Relaxed structures: R32 Ni3S2(10-11) on P63/mmc Ru2B3(10-12)

5 cells of Ni3S2(10-11) on 2 of Ru2B3(10-12), with [10-1-2] along [1-210]; the film is strained by +1.7% and −3.0% in the plane and +0.9% along its normal. The learned potential PET-MAD placed the film on the substrate, for up to three pairs of terminations. DFT then relaxed up to 6 Å on each side of the interface, with the rest of the substrate held and the rest of the film rigid, and the same atoms of each slab alone.

The interface (60 B, 45 Ni, 40 Ru and 30 S atoms), relaxed in r2SCAN+rVV10:
175
Lattice="-5.814 0 0 -2.907 -13.7178 0 0 0 35.84" pbc="T T F"
Ru -5.815 -2.514 6.558
Ru -2.908 -2.514 6.558
B -4.363 -0.897 6.654
B -1.456 -0.897 6.654
B -7.265 -10.701 7.007
B -4.358 -10.701 7.007
Ru -5.812 -9.243 7.282
Ru -2.905 -9.243 7.282
B -5.814 -4.549 7.298
B -2.907 -4.549 7.298
B -4.36 -3.642 7.615
B -1.453 -3.642 7.615
Ru -7.264 -12.859 7.705
Ru -4.357 -12.859 7.705
B -5.812 -11.305 7.779
B -2.905 -11.305 7.779
B -5.809 -7.253 8.089
B -2.901 -7.253 8.089
Ru -4.36 -5.657 8.429
Ru -1.453 -5.657 8.429
Ru -4.362 -1.715 8.773
Ru -1.455 -1.715 8.773
B -5.814 -0.071 8.999
B -2.907 -0.071 8.999
B -5.814 -9.892 9.219
B -2.907 -9.892 9.219
Ru -7.266 -8.253 9.502
Ru -4.359 -8.253 9.502
B -4.361 -3.755 9.513
B -1.454 -3.755 9.513
Ru -5.813 -11.892 10.047
Ru -2.906 -11.892 10.047
B -5.815 -2.728 10.014
B -2.908 -2.728 10.014
B -7.267 -10.292 10.28
B -4.36 -10.292 10.28
B -4.36 -6.347 10.517
B -1.453 -6.347 10.517
Ru -5.814 -4.746 10.813
Ru -2.907 -4.746 10.813
Ru -5.814 -0.804 11.063
Ru -2.907 -0.804 11.063
B -7.267 -12.893 11.321
B -4.36 -12.893 11.321
B -7.268 -8.958 11.563
B -4.361 -8.958 11.563
Ru -5.814 -7.353 11.832
Ru -2.907 -7.353 11.832
B -5.814 -2.829 11.851
B -2.907 -2.829 11.851
B -4.361 -1.791 12.343
B -1.454 -1.791 12.343
Ru -7.268 -10.985 12.362
Ru -4.361 -10.985 12.362
B -5.814 -9.382 12.633
B -2.906 -9.379 12.627
B -5.819 -5.431 12.868
B -2.909 -5.437 12.878
Ru -4.366 -3.818 13.145
Ru -1.455 -3.818 13.144
Ru -7.267 -13.598 13.387
Ru -4.364 -13.597 13.391
B -5.811 -11.994 13.68
B -2.911 -11.995 13.654
B -5.819 -8.057 13.897
B -2.904 -8.044 13.895
Ru -4.375 -6.453 14.141
Ru -1.448 -6.457 14.138
B -4.363 -1.894 14.192
B -1.459 -1.895 14.194
Ru -5.801 -10.077 14.7
Ru -2.909 -10.068 14.687
B -5.82 -0.871 14.701
B -2.906 -0.854 14.708
B -7.27 -8.473 14.978
B -4.356 -8.458 14.965
B -4.382 -4.517 15.202
B -1.456 -4.514 15.193
Ru -5.819 -2.898 15.48
Ru -2.921 -2.896 15.454
Ru -2.915 -12.673 15.712
Ru -5.801 -12.658 15.758
B -7.283 -11.072 16.016
B -4.343 -11.055 16.085
B -4.364 -7.098 16.247
B -7.285 -7.137 16.256
Ru -2.921 -5.513 16.381
Ru -5.838 -5.532 16.462
B -2.893 -0.954 16.546
B -5.83 -0.981 16.572
B -7.292 -13.676 17.011
Ru -7.28 -9.145 17.009
Ru -4.299 -9.119 16.982
B -4.278 -13.631 17.144
B -5.825 -7.656 17.163
B -2.901 -7.476 17.276
B -2.994 -3.766 17.515
B -5.823 -3.587 17.576
Ru -1.519 -2.04 17.748
Ni -7.58 -11.804 17.84
Ru -4.354 -2.04 17.792
Ni -5.864 -13.507 18.428
S -6.362 -5.334 18.749
Ni -2.706 -5.88 18.899
S -3.553 -12.781 18.954
Ni -5.739 -8.43 19.059
S -3.609 -7.876 19.099
S -6.565 -10.457 19.164
Ni -2.728 -3.613 19.442
Ni -6.066 -3.421 19.595
S -2.938 -1.547 19.752
Ni -4.94 -0.496 19.915
Ni -4.929 -6.283 20.04
Ni -5.033 -11.69 20.093
Ni -2.125 -9.003 20.123
Ni -1.319 -5.471 21.038
S -3.483 -4.942 21.02
Ni -1.47 -0.127 21.045
S -6.416 -7.608 21.123
Ni -7.189 -10.97 21.222
S -3.52 -10.408 21.198
Ni -4.288 -8.36 21.218
Ni -4.19 -2.796 21.199
S -6.171 -1.979 21.178
S -6.472 -12.957 21.295
Ni -2.791 -5.496 23.123
S -6.481 -4.826 23.129
S -3.596 -13.08 23.171
Ni -2.825 -11.008 23.189
S -6.48 -10.282 23.219
Ni -5.739 -8.224 23.178
S -3.577 -7.557 23.176
Ni -5.683 -2.757 23.172
S -3.534 -2.091 23.204
Ni -2.814 -0.017 23.173
Ni -4.989 -11.613 24.193
Ni -2.082 -8.869 24.193
Ni -4.989 -6.125 24.193
Ni -2.082 -3.382 24.193
Ni -4.989 -0.638 24.193
S -6.413 -13.052 25.191
Ni -7.168 -10.992 25.223
S -3.506 -10.309 25.191
Ni -4.261 -8.249 25.223
S -6.413 -7.565 25.191
Ni -1.354 -5.505 25.223
S -3.506 -4.822 25.191
Ni -4.261 -2.762 25.223
S -0.599 -2.078 25.191
Ni -1.354 -0.018 25.223
S -3.578 -13.06 27.227
Ni -2.864 -10.982 27.18
S -6.485 -10.316 27.227
Ni -5.771 -8.239 27.18
S -3.578 -7.573 27.227
Ni -2.864 -5.495 27.18
S -6.485 -4.829 27.227
Ni -5.77 -2.752 27.18
S -3.578 -2.086 27.227
Ni -2.863 -0.008 27.18
Ni -4.973 -11.638 28.276
Ni -2.066 -8.894 28.276
Ni -4.973 -6.151 28.276
Ni -2.066 -3.407 28.276
Ni -4.973 -0.664 28.276
Ni -7.21 -11.14 29.135
Ni -4.303 -8.397 29.135
Ni -1.396 -5.653 29.135
Ni -4.303 -2.909 29.135
Ni -1.396 -0.166 29.135
S -6.336 -13.101 29.289
S -3.429 -10.357 29.289
S -6.336 -7.614 29.289
S -3.429 -4.87 29.289
S -0.522 -2.127 29.289

The strained slab of R32 Ni3S2(10-11) alone (45 Ni and 30 S atoms), relaxed in r2SCAN+rVV10:
75
Lattice="-5.814 0 0 -2.907 -13.7178 0 0 0 24" pbc="T T F"
S -3.685 -13.078 6.885
S -6.592 -10.335 6.884
S -3.685 -7.591 6.885
S -6.592 -4.848 6.884
S -3.685 -2.104 6.885
Ni -2.815 -11.106 7.055
Ni -5.722 -8.362 7.055
Ni -2.815 -5.619 7.055
Ni -5.722 -2.875 7.055
Ni -2.815 -0.131 7.055
Ni -5.053 -11.61 7.922
Ni -2.146 -8.867 7.922
Ni -5.053 -6.123 7.922
Ni -2.146 -3.38 7.922
Ni -5.053 -0.636 7.922
Ni -4.27 -13.704 9.011
S -6.461 -13.035 8.96
Ni -7.177 -10.961 9.01
S -3.554 -10.291 8.96
Ni -4.27 -8.217 9.011
S -6.46 -7.548 8.96
Ni -1.362 -5.474 9.01
S -3.554 -4.804 8.96
Ni -4.27 -2.73 9.01
S -0.647 -2.061 8.96
Ni -5.765 -13.708 10.97
S -3.613 -13.028 11.001
Ni -2.858 -10.964 10.97
S -6.52 -10.284 11.001
Ni -5.765 -8.221 10.97
S -3.613 -7.541 11.001
Ni -2.858 -5.477 10.97
S -6.52 -4.797 11.001
Ni -5.765 -2.734 10.97
S -3.613 -2.054 11.001
Ni -5.036 -11.588 12.003
Ni -2.129 -8.844 12.003
Ni -5.036 -6.101 12.003
Ni -2.129 -3.357 12.003
Ni -5.036 -0.614 12.003
Ni -4.309 -13.711 13.033
S -6.461 -13.028 13.001
Ni -7.216 -10.968 13.033
S -3.554 -10.284 13.001
Ni -4.309 -8.224 13.033
S -6.461 -7.541 13.001
Ni -1.402 -5.481 13.033
S -3.554 -4.797 13.001
Ni -4.309 -2.737 13.033
S -0.647 -2.054 13.001
Ni -5.818 -13.701 14.991
S -3.625 -13.035 15.037
Ni -2.911 -10.958 14.991
S -6.532 -10.292 15.037
Ni -5.818 -8.214 14.991
S -3.625 -7.548 15.037
Ni -2.911 -5.471 14.991
S -6.532 -4.805 15.037
Ni -5.818 -2.727 14.991
S -3.625 -2.061 15.037
Ni -5.021 -11.613 16.086
Ni -2.114 -8.87 16.086
Ni -5.021 -6.126 16.086
Ni -2.114 -3.383 16.086
Ni -5.021 -0.639 16.086
Ni -7.257 -11.116 16.945
Ni -4.35 -8.372 16.945
Ni -1.443 -5.629 16.945
Ni -4.35 -2.885 16.945
Ni -1.443 -0.141 16.945
S -6.383 -13.077 17.099
S -3.476 -10.333 17.099
S -6.383 -7.589 17.099
S -3.476 -4.846 17.099
S -0.569 -2.102 17.099

The interface (60 B, 45 Ni, 40 Ru and 30 S atoms), relaxed in r2SCAN+rVV10:
175
Lattice="-5.814 0 0 -2.907 -13.7178 0 0 0 35.84" pbc="T T F"
B -7.267 -7.941 6.574
B -4.36 -7.941 6.574
Ru -5.813 -6.54 6.717
Ru -2.906 -6.54 6.717
Ru -5.815 -2.491 6.959
Ru -2.908 -2.491 6.959
B -4.368 -0.899 7.063
B -1.461 -0.899 7.063
B -7.266 -10.815 7.406
B -4.359 -10.815 7.406
Ru -5.812 -9.266 7.592
Ru -2.905 -9.266 7.592
B -5.814 -4.588 7.572
B -2.908 -4.588 7.572
Ru -7.264 -12.858 8.133
Ru -4.357 -12.858 8.133
B -4.361 -3.619 8.058
B -1.454 -3.619 8.058
B -5.811 -11.303 8.268
B -2.905 -11.303 8.268
B -5.812 -7.267 8.605
B -2.905 -7.267 8.605
Ru -4.361 -5.62 8.937
Ru -1.454 -5.62 8.937
Ru -4.362 -1.707 9.189
Ru -1.455 -1.707 9.189
B -5.814 -0.068 9.427
B -2.907 -0.068 9.427
B -5.814 -9.89 9.636
B -2.908 -9.89 9.636
Ru -7.267 -8.277 9.935
Ru -4.36 -8.277 9.935
B -4.361 -3.736 9.939
B -1.454 -3.736 9.939
B -5.815 -2.715 10.443
B -2.908 -2.715 10.443
Ru -5.813 -11.891 10.481
Ru -2.906 -11.891 10.481
B -7.267 -10.298 10.718
B -4.36 -10.298 10.718
B -4.359 -6.362 10.973
B -1.452 -6.362 10.973
Ru -5.814 -4.74 11.246
Ru -2.907 -4.74 11.246
Ru -5.815 -0.802 11.492
Ru -2.908 -0.802 11.492
B -7.268 -12.906 11.753
B -4.361 -12.906 11.753
B -7.268 -8.958 11.999
B -4.361 -8.958 11.999
Ru -5.814 -7.353 12.269
Ru -2.907 -7.353 12.269
B -5.814 -2.829 12.288
B -2.907 -2.829 12.288
Ru -7.268 -10.985 12.786
Ru -4.359 -10.983 12.79
B -4.36 -1.809 12.782
B -1.454 -1.809 12.782
B -5.816 -9.376 13.053
B -2.905 -9.375 13.059
B -5.817 -5.432 13.325
B -2.904 -5.429 13.323
Ru -4.361 -3.825 13.587
Ru -1.449 -3.828 13.582
Ru -7.268 -13.609 13.801
Ru -4.361 -13.61 13.809
B -5.817 -11.998 14.065
B -2.908 -11.991 14.076
B -5.814 -8.04 14.332
B -2.905 -8.039 14.336
Ru -4.357 -6.441 14.601
Ru -1.456 -6.441 14.603
B -4.357 -1.914 14.635
B -1.449 -1.917 14.635
Ru -5.822 -10.078 15.093
Ru -2.897 -10.068 15.11
B -5.808 -0.873 15.1
B -2.916 -0.887 15.114
B -7.256 -8.453 15.404
B -4.366 -8.466 15.402
B -4.346 -4.481 15.732
B -1.441 -4.492 15.74
Ru -5.804 -2.867 15.904
Ru -2.894 -2.876 15.901
Ru -5.83 -12.7 16.107
Ru -2.896 -12.682 16.122
B -4.365 -11.06 16.334
B -7.257 -11.076 16.425
B -7.206 -7.143 16.719
B -4.377 -7.141 16.69
Ru -2.898 -5.574 16.94
Ru -5.793 -5.547 16.888
B -5.755 -0.947 16.924
B -2.976 -1.035 16.981
B -4.388 -13.697 17.349
Ru -7.269 -9.188 17.428
Ru -4.337 -9.199 17.432
B -4.348 -0.002 17.478
B -2.91 -7.662 17.584
B -5.784 -7.559 17.748
Ni -1.348 -1.824 18.036
Ni -4.523 -11.808 18.113
Ni -7.213 -11.844 18.223
Ni -1.728 -6.96 19.008
Ni -4.613 -4.41 19.041
S -2.838 -10.461 19.125
S -2.513 -4.924 19.158
S -5.349 -2.355 19.166
S -4.976 -13.496 19.433
S -5.161 -8.048 19.428
Ni -4.1 -0.511 19.499
Ni -1.012 -3.663 20.048
Ni -6.782 -9.288 20.115
Ni -3.812 -6.469 20.232
Ni -3.809 -11.99 20.417
S -5.292 -5.026 21.134
S -8.114 -13.281 21.246
Ni -6.066 -12.6 21.199
Ni -3.144 -9.825 21.215
S -2.332 -7.786 21.178
Ni -6.059 -7.077 21.222
Ni -3.154 -4.319 21.215
S -2.327 -2.313 21.234
Ni -6.006 -1.595 21.154
S -5.321 -10.555 21.287
S -5.348 -13.284 23.247
Ni -7.487 -12.6 23.239
S -2.449 -10.521 23.244
Ni -4.609 -9.854 23.23
S -5.361 -7.781 23.246
Ni -1.692 -7.107 23.225
S -2.468 -5.047 23.233
Ni -4.621 -4.363 23.197
S -5.354 -2.297 23.228
Ni -1.675 -1.63 23.201
Ni -3.869 -11.971 24.245
Ni -6.776 -9.228 24.245
Ni -3.869 -6.484 24.245
Ni -0.962 -3.74 24.245
Ni -3.869 -0.997 24.245
S -8.2 -13.275 25.243
S -5.293 -10.531 25.243
S -2.386 -7.788 25.243
S -5.293 -5.044 25.243
S -2.386 -2.301 25.243
Ni -6.048 -12.591 25.276
Ni -3.141 -9.848 25.276
Ni -6.048 -7.104 25.276
Ni -3.141 -4.361 25.276
Ni -6.048 -1.617 25.276
Ni -7.557 -12.601 27.233
Ni -4.65 -9.858 27.233
Ni -1.743 -7.114 27.233
Ni -4.65 -4.371 27.233
Ni -1.743 -1.627 27.233
S -5.364 -13.267 27.28
S -2.457 -10.524 27.28
S -5.364 -7.78 27.28
S -2.457 -5.037 27.28
S -5.364 -2.293 27.28
Ni -3.853 -11.946 28.328
Ni -6.76 -9.202 28.328
Ni -3.853 -6.459 28.328
Ni -0.946 -3.715 28.328
Ni -3.853 -0.972 28.328
Ni -6.09 -12.444 29.188
Ni -3.182 -9.7 29.188
Ni -6.09 -6.956 29.188
Ni -3.182 -4.213 29.188
Ni -6.089 -1.469 29.188
S -8.123 -13.226 29.341
S -5.216 -10.483 29.341
S -2.309 -7.739 29.341
S -5.216 -4.995 29.341
S -2.309 -2.252 29.341

The interface (60 B, 45 Ni, 40 Ru and 30 S atoms), relaxed in r2SCAN+rVV10:
175
Lattice="-5.814 0 0 -2.907 -13.7178 0 0 0 35.84" pbc="T T F"
B -7.266 -10.653 6.58
B -4.359 -10.653 6.58
Ru -5.813 -9.181 6.829
Ru -2.906 -9.181 6.829
B -5.814 -4.422 7.006
B -2.906 -4.422 7.006
B -4.361 -3.615 7.15
B -1.454 -3.615 7.15
Ru -7.267 -12.739 7.352
Ru -4.36 -12.739 7.352
B -5.812 -11.218 7.368
B -2.905 -11.218 7.368
B -5.808 -7.228 7.648
B -2.901 -7.228 7.648
Ru -4.358 -5.674 8.004
Ru -1.451 -5.674 8.004
Ru -4.358 -1.765 8.268
Ru -1.451 -1.765 8.268
B -5.812 -0.194 8.373
B -2.905 -0.194 8.373
B -5.814 -9.87 8.77
B -2.907 -9.87 8.77
Ru -7.266 -8.248 9.049
Ru -4.359 -8.248 9.049
B -4.359 -3.745 9.032
B -1.452 -3.745 9.032
B -5.813 -2.709 9.537
B -2.906 -2.709 9.537
Ru -5.814 -11.901 9.563
Ru -2.907 -11.901 9.563
B -7.267 -10.29 9.817
B -4.36 -10.29 9.817
B -4.359 -6.335 10.051
B -1.452 -6.335 10.051
Ru -5.814 -4.737 10.351
Ru -2.906 -4.737 10.351
Ru -5.814 -0.799 10.588
Ru -2.907 -0.799 10.588
B -7.268 -12.911 10.838
B -4.361 -12.911 10.838
B -7.268 -8.956 11.096
B -4.361 -8.956 11.096
Ru -5.814 -7.352 11.365
Ru -2.907 -7.352 11.365
B -5.814 -2.823 11.374
B -2.907 -2.823 11.374
Ru -7.268 -10.985 11.887
Ru -4.361 -10.985 11.887
B -4.361 -1.791 11.868
B -1.454 -1.791 11.868
B -5.814 -9.38 12.156
B -2.907 -9.38 12.156
B -5.814 -5.432 12.403
B -2.907 -5.432 12.403
Ru -4.365 -3.817 12.683
Ru -1.449 -3.819 12.681
Ru -7.266 -13.607 12.909
Ru -4.35 -13.605 12.909
B -5.811 -12.001 13.163
B -2.9 -11.998 13.183
B -5.817 -8.036 13.432
B -2.907 -8.03 13.433
Ru -4.371 -6.439 13.693
Ru -1.451 -6.441 13.693
B -4.363 -1.912 13.717
B -1.439 -1.912 13.716
Ru -5.808 -10.069 14.195
Ru -2.9 -10.061 14.209
B -5.806 -0.891 14.231
B -2.9 -0.892 14.182
B -7.27 -8.438 14.507
B -4.358 -8.437 14.495
B -4.368 -4.541 14.767
B -1.456 -4.542 14.764
Ru -5.809 -2.908 15.023
Ru -2.901 -2.914 14.98
Ru -5.796 -12.701 15.193
Ru -2.883 -12.709 15.228
B -7.26 -11.069 15.487
B -4.34 -11.09 15.461
B -4.364 -7.097 15.845
B -7.303 -7.092 15.864
Ru -2.915 -5.513 16.015
B -2.883 -0.997 16.013
Ru -5.827 -5.511 16.059
B -5.803 -0.982 16.11
Ru -4.363 -9.167 16.503
Ru -7.289 -9.127 16.522
B -1.473 -0.013 16.531
B -7.205 -13.681 16.601
B -5.825 -7.562 16.83
B -2.96 -7.527 16.967
B -2.882 -3.73 17.106
B -5.745 -3.563 17.157
Ru -1.483 -2.053 17.293
Ru -4.269 -2.027 17.256
Ru -4.371 -11.791 17.461
Ru -7.178 -11.739 17.476
B -2.925 -10.292 17.617
B -5.776 -10.191 17.643
S -6.138 -5.071 18.447
Ni -2.791 -0.092 18.413
Ni -2.491 -5.187 18.644
Ni -5.775 -8.415 18.654
S -3.176 -7.275 18.861
Ni -5.704 -3.026 19.169
S -3.72 -13.211 19.337
Ni -2.9 -11.091 19.425
S -6.565 -10.43 19.449
S -3.548 -1.926 19.397
Ni -4.858 -6.168 19.805
Ni -2.085 -8.801 20.095
Ni -2.092 -3.317 20.14
Ni -5.134 -11.801 20.224
Ni -5.058 -0.698 20.28
S -6.327 -7.476 21.009
S -3.418 -4.878 21.048
Ni -4.289 -8.209 21.112
Ni -1.304 -5.459 21.089
S -0.625 -2.19 21.243
S -3.577 -10.225 21.271
Ni -4.293 -2.854 21.282
Ni -1.457 -0.129 21.325
S -6.517 -13.103 21.376
Ni -7.225 -11.008 21.399
Ni -5.773 -8.176 23.172
S -3.638 -7.529 23.214
Ni -2.858 -5.479 23.187
S -6.545 -4.838 23.209
S -3.638 -13.04 23.272
Ni -2.909 -10.951 23.269
S -6.524 -10.237 23.304
Ni -5.774 -2.777 23.266
S -3.638 -2.098 23.278
Ni -2.881 -0.032 23.302
Ni -5.055 -11.593 24.27
Ni -2.148 -8.849 24.27
Ni -5.055 -6.106 24.27
Ni -2.148 -3.362 24.27
Ni -5.055 -0.619 24.27
Ni -4.328 -13.716 25.299
S -6.48 -13.033 25.267
Ni -7.235 -10.973 25.299
S -3.573 -10.289 25.267
Ni -4.328 -8.229 25.299
S -6.48 -7.546 25.267
Ni -1.421 -5.486 25.299
S -3.573 -4.802 25.267
Ni -4.328 -2.742 25.299
S -0.666 -2.058 25.267
Ni -5.837 -13.706 27.257
S -3.644 -13.04 27.304
Ni -2.93 -10.963 27.257
S -6.551 -10.297 27.304
Ni -5.837 -8.219 27.257
S -3.644 -7.553 27.304
Ni -2.93 -5.476 27.257
S -6.551 -4.81 27.304
Ni -5.837 -2.732 27.257
S -3.644 -2.066 27.304
Ni -5.04 -11.618 28.352
Ni -2.133 -8.875 28.352
Ni -5.04 -6.131 28.352
Ni -2.133 -3.388 28.352
Ni -5.04 -0.644 28.352
Ni -7.276 -11.121 29.212
Ni -4.369 -8.377 29.212
Ni -1.462 -5.633 29.212
Ni -4.369 -2.89 29.212
Ni -1.462 -0.146 29.212
S -6.402 -13.082 29.365
S -3.495 -10.338 29.365
S -6.402 -7.594 29.365
S -3.495 -4.851 29.365
S -0.588 -2.107 29.365
